Relaxed surfaces of Pd3Se4 (Fd-3m)

Miller indices refer to the conventional cell with roughly a = 10.6 Å. A slab's termination, or an adsorbate's site, needn't be the most stable one. Unless it was free, the lattice is the bulk crystal's, which may come from another functional.

A (111) slab with OH added as an adsorbate (1 H, 1 O, 24 Pd and 32 Se atoms), relaxed in r2SCAN with the first 29 atoms held:
58
Lattice="7.4576 0 0 0 12.9169 0 0 0 26.4582" pbc="T T F"
Pd 5.593 3.852 6.276
Se 5.593 1.622 7.326
Se 1.864 8.148 7.355
Se 1.864 1.277 7.572
Se 0.078 4.531 7.566
Se 3.651 4.531 7.566
Se 5.593 7.742 7.618
Se 3.747 10.972 7.554
Se 7.439 10.972 7.554
Pd 1.864 6.003 8.599
Pd 5.593 12.195 8.678
Pd 0.012 2.363 8.892
Pd 3.717 2.363 8.892
Pd 5.593 5.576 8.912
Pd 0.004 8.84 8.911
Pd 3.724 8.84 8.911
Pd 1.864 12.023 8.863
Se 0.008 0.189 10.198
Se 3.721 0.189 10.198
Se 5.593 3.411 10.214
Se 1.864 9.902 10.192
Se 3.782 6.687 10.315
Se 7.405 6.687 10.315
Se 1.864 3.057 10.455
Se 5.593 9.514 10.497
Pd 1.864 5.379 11.29
Pd 5.593 11.821 11.366
Pd 1.864 1.073 11.969
Pd 5.593 7.538 11.989
Pd 1.859 9.689 12.607
Pd 5.46 3.189 12.664
Se 3.605 1.892 13.509
Se 5.529 5.496 13.479
Se 1.877 12.014 13.483
Se 7.404 1.965 13.627
Se 1.826 5.19 13.707
Se 5.621 11.738 13.717
Se 7.421 8.449 13.863
Se 3.77 8.386 13.962
Pd 1.828 3 14.901
Pd 7.411 6.105 14.997
Pd 0.008 12.767 15.011
Pd 3.762 12.804 14.996
Pd 3.688 6.123 15.141
Pd 5.604 9.61 15.144
Pd 1.862 9.45 15.304
Pd 6.444 3.316 15.547
Se 1.889 0.934 16.304
Se 5.659 1.008 16.325
Se 0.011 10.67 16.417
Se 3.733 10.686 16.411
Se 3.43 4.024 16.459
Se 1.755 6.712 16.643
Se 5.672 6.768 16.649
Pd 1.192 4.472 17.368
Se 6.239 4.66 17.701
O 1.128 2.607 18.183
H 0.234 2.309 18.4

A (111) slab with OH added as an adsorbate (1 H, 1 O, 24 Pd and 32 Se atoms), relaxed in r2SCAN with the first 29 atoms held:
58
Lattice="7.4576 0 0 0 12.9169 0 0 0 26.4582" pbc="T T F"
Pd 5.593 3.852 6.276
Se 5.593 1.622 7.326
Se 1.864 8.148 7.355
Se 1.864 1.277 7.572
Se 0.078 4.531 7.566
Se 3.651 4.531 7.566
Se 5.593 7.742 7.618
Se 3.747 10.972 7.554
Se 7.439 10.972 7.554
Pd 1.864 6.003 8.599
Pd 5.593 12.195 8.678
Pd 0.012 2.363 8.892
Pd 3.717 2.363 8.892
Pd 5.593 5.576 8.912
Pd 0.004 8.84 8.911
Pd 3.724 8.84 8.911
Pd 1.864 12.023 8.863
Se 0.008 0.189 10.198
Se 3.721 0.189 10.198
Se 5.593 3.411 10.214
Se 1.864 9.902 10.192
Se 3.782 6.687 10.315
Se 7.405 6.687 10.315
Se 1.864 3.057 10.455
Se 5.593 9.514 10.497
Pd 1.864 5.379 11.29
Pd 5.593 11.821 11.366
Pd 1.864 1.073 11.969
Pd 5.593 7.538 11.989
Pd 1.834 9.758 12.592
Pd 5.573 3.153 12.682
Se 5.631 5.5 13.528
Se 1.823 12.071 13.509
Se 3.681 1.89 13.552
Se 0.062 1.961 13.591
Se 1.858 5.208 13.741
Se 7.394 8.525 13.666
Se 5.627 11.659 13.721
Se 3.691 8.41 13.781
Pd 1.878 3.043 14.946
Pd 0.048 6.341 14.997
Pd 3.723 12.753 14.999
Pd 3.755 6.228 15.075
Pd 5.547 9.555 15.053
Pd 7.376 12.795 15.051
Pd 1.784 9.33 15.263
Se 5.64 7.387 16.324
Se 3.633 10.609 16.348
Se 1.714 1.021 16.424
Se 7.417 10.626 16.372
Se 3.496 4.137 16.509
Se 5.472 0.645 16.568
Se 1.867 6.918 16.623
Pd 5.744 2.984 16.997
Pd 1.088 4.592 17.201
O 6.465 4.916 17.618
Se 0.426 2.413 18.009
H 6.333 5.018 18.569

A (111) slab (24 Pd and 32 Se atoms), relaxed in r2SCAN with the first 29 atoms held:
56
Lattice="7.4576 0 0 0 12.9169 0 0 0 26.4582" pbc="T T F"
Pd 5.593 3.852 6.276
Se 5.593 1.622 7.326
Se 1.864 8.148 7.355
Se 1.864 1.277 7.572
Se 0.078 4.531 7.566
Se 3.651 4.531 7.566
Se 5.593 7.742 7.618
Se 3.747 10.972 7.554
Se 7.439 10.972 7.554
Pd 1.864 6.003 8.599
Pd 5.593 12.195 8.678
Pd 0.012 2.363 8.892
Pd 3.717 2.363 8.892
Pd 5.593 5.576 8.912
Pd 0.004 8.84 8.911
Pd 3.724 8.84 8.911
Pd 1.864 12.023 8.863
Se 0.008 0.189 10.198
Se 3.721 0.189 10.198
Se 5.593 3.411 10.214
Se 1.864 9.902 10.192
Se 3.782 6.687 10.315
Se 7.405 6.687 10.315
Se 1.864 3.057 10.455
Se 5.593 9.514 10.497
Pd 1.864 5.379 11.29
Pd 5.593 11.821 11.366
Pd 1.864 1.073 11.969
Pd 5.593 7.538 11.989
Pd 1.889 9.702 12.601
Pd 5.496 3.213 12.684
Se 3.632 1.887 13.484
Se 5.588 5.513 13.513
Se 1.871 12.01 13.48
Se 7.394 1.959 13.663
Se 1.85 5.217 13.703
Se 5.596 11.748 13.729
Se 3.804 8.406 13.91
Se 7.455 8.453 13.857
Pd 1.853 2.994 14.869
Pd 0.015 6.19 15.031
Pd 7.455 12.745 15.025
Pd 3.757 12.806 15.014
Pd 3.725 6.18 15.118
Pd 5.626 9.588 15.144
Pd 1.891 9.426 15.308
Pd 6.432 3.23 15.621
Se 1.868 0.946 16.299
Se 5.642 0.944 16.365
Se 3.388 4.089 16.433
Se 0.029 10.638 16.424
Se 3.76 10.675 16.415
Se 1.869 6.907 16.649
Se 5.677 6.859 16.615
Pd 1.086 4.583 17.078
Se 6.217 4.698 17.668

A (111) slab with O2H added as an adsorbate (1 H, 2 O, 24 Pd and 32 Se atoms), relaxed in r2SCAN with the first 29 atoms held:
59
Lattice="7.4576 0 0 0 12.9169 0 0 0 26.4582" pbc="T T F"
Pd 5.593 3.852 6.276
Se 5.593 1.622 7.326
Se 1.864 8.148 7.355
Se 1.864 1.277 7.572
Se 0.078 4.531 7.566
Se 3.651 4.531 7.566
Se 5.593 7.742 7.618
Se 3.747 10.972 7.554
Se 7.439 10.972 7.554
Pd 1.864 6.003 8.599
Pd 5.593 12.195 8.678
Pd 0.012 2.363 8.892
Pd 3.717 2.363 8.892
Pd 5.593 5.576 8.912
Pd 0.004 8.84 8.911
Pd 3.724 8.84 8.911
Pd 1.864 12.023 8.863
Se 0.008 0.189 10.198
Se 3.721 0.189 10.198
Se 5.593 3.411 10.214
Se 1.864 9.902 10.192
Se 3.782 6.687 10.315
Se 7.405 6.687 10.315
Se 1.864 3.057 10.455
Se 5.593 9.514 10.497
Pd 1.864 5.379 11.29
Pd 5.593 11.821 11.366
Pd 1.864 1.073 11.969
Pd 5.593 7.538 11.989
Pd 1.845 9.697 12.585
Pd 5.61 3.253 12.652
Se 5.586 5.555 13.515
Se 1.83 12.008 13.457
Se 0.059 1.911 13.616
Se 3.73 1.902 13.692
Se 1.865 5.193 13.732
Se 3.69 8.397 13.81
Se 7.416 8.423 13.758
Se 5.554 11.61 13.77
Pd 1.86 3.01 14.993
Pd 7.409 12.693 15.047
Pd 3.727 6.213 15.089
Pd -0.001 6.256 15.058
Pd 5.561 9.491 15.112
Pd 3.689 12.667 15.05
Pd 5.555 2.666 15.333
Pd 1.827 9.366 15.273
Se 1.827 0.867 16.334
Se 3.707 4.025 16.381
Se 0.054 4.102 16.37
Se 5.591 7.316 16.398
Se 3.674 10.546 16.419
Se 7.437 10.574 16.41
Se 5.538 0.507 16.574
Se 1.854 6.965 16.619
Pd 1.728 4.917 17.964
O 2.994 5.403 19.4
H 3.412 3.628 19.879
O 2.657 4.204 20.083

A (111) slab with O2H added as an adsorbate (1 H, 2 O, 24 Pd and 32 Se atoms), relaxed in r2SCAN with the first 29 atoms held:
59
Lattice="7.4576 0 0 0 12.9169 0 0 0 26.4582" pbc="T T F"
Pd 5.593 3.852 6.276
Se 5.593 1.622 7.326
Se 1.864 8.148 7.355
Se 1.864 1.277 7.572
Se 0.078 4.531 7.566
Se 3.651 4.531 7.566
Se 5.593 7.742 7.618
Se 3.747 10.972 7.554
Se 7.439 10.972 7.554
Pd 1.864 6.003 8.599
Pd 5.593 12.195 8.678
Pd 0.012 2.363 8.892
Pd 3.717 2.363 8.892
Pd 5.593 5.576 8.912
Pd 0.004 8.84 8.911
Pd 3.724 8.84 8.911
Pd 1.864 12.023 8.863
Se 0.008 0.189 10.198
Se 3.721 0.189 10.198
Se 5.593 3.411 10.214
Se 1.864 9.902 10.192
Se 3.782 6.687 10.315
Se 7.405 6.687 10.315
Se 1.864 3.057 10.455
Se 5.593 9.514 10.497
Pd 1.864 5.379 11.29
Pd 5.593 11.821 11.366
Pd 1.864 1.073 11.969
Pd 5.593 7.538 11.989
Pd 1.868 9.691 12.58
Pd 5.595 3.235 12.654
Se 1.881 12.003 13.449
Se 5.586 5.548 13.497
Se 0.038 1.898 13.649
Se 3.689 1.903 13.634
Se 1.857 5.179 13.736
Se 0.019 8.38 13.81
Se 3.736 8.396 13.787
Se 5.612 11.596 13.767
Pd 1.868 2.999 15
Pd 0.014 12.67 15.04
Pd 3.756 12.678 15.042
Pd 3.725 6.218 15.069
Pd 7.445 6.195 15.081
Pd 5.605 9.476 15.113
Pd 5.62 2.633 15.336
Pd 1.879 9.386 15.252
Se 1.882 0.848 16.332
Se 0.005 4.027 16.375
Se 3.721 4.061 16.355
Se 5.588 7.296 16.396
Se 0.035 10.555 16.404
Se 3.725 10.566 16.402
Se 5.62 0.483 16.577
Se 1.851 6.839 16.67
Pd 1.996 4.764 17.95
O 2.038 3.243 19.223
H 0.283 3.488 19.874
O 1.125 3.93 20.07

A (111) slab (24 Pd and 32 Se atoms), relaxed in r2SCAN with the first 29 atoms held:
56
Lattice="7.4576 0 0 0 12.9169 0 0 0 26.4582" pbc="T T F"
Pd 5.593 3.852 6.276
Se 5.593 1.622 7.326
Se 1.864 8.148 7.355
Se 1.864 1.277 7.572
Se 0.078 4.531 7.566
Se 3.651 4.531 7.566
Se 5.593 7.742 7.618
Se 3.747 10.972 7.554
Se 7.439 10.972 7.554
Pd 1.864 6.003 8.599
Pd 5.593 12.195 8.678
Pd 0.012 2.363 8.892
Pd 3.717 2.363 8.892
Pd 5.593 5.576 8.912
Pd 0.004 8.84 8.911
Pd 3.724 8.84 8.911
Pd 1.864 12.023 8.863
Se 0.008 0.189 10.198
Se 3.721 0.189 10.198
Se 5.593 3.411 10.214
Se 1.864 9.902 10.192
Se 3.782 6.687 10.315
Se 7.405 6.687 10.315
Se 1.864 3.057 10.455
Se 5.593 9.514 10.497
Pd 1.864 5.379 11.29
Pd 5.593 11.821 11.366
Pd 1.864 1.073 11.969
Pd 5.593 7.538 11.989
Pd 1.866 9.7 12.589
Pd 5.594 3.224 12.667
Se 5.597 5.551 13.497
Se 1.867 12.012 13.459
Se 0.049 1.915 13.643
Se 3.681 1.915 13.636
Se 1.868 5.19 13.743
Se -0.001 8.419 13.766
Se 3.737 8.419 13.765
Se 5.596 11.618 13.767
Pd 1.868 3.027 15.045
Pd 3.737 12.685 15.048
Pd 3.745 6.242 15.064
Pd 7.45 6.242 15.065
Pd 5.596 9.501 15.099
Pd 7.455 12.682 15.05
Pd 1.868 9.329 15.279
Pd 5.595 2.589 15.363
Se 1.867 0.862 16.339
Se 3.818 4.076 16.392
Se 7.374 4.074 16.39
Se 5.597 7.326 16.386
Se 0.024 10.552 16.408
Se 3.71 10.555 16.406
Se 5.596 0.449 16.612
Se 1.869 6.972 16.627
Pd 1.866 4.741 17.669
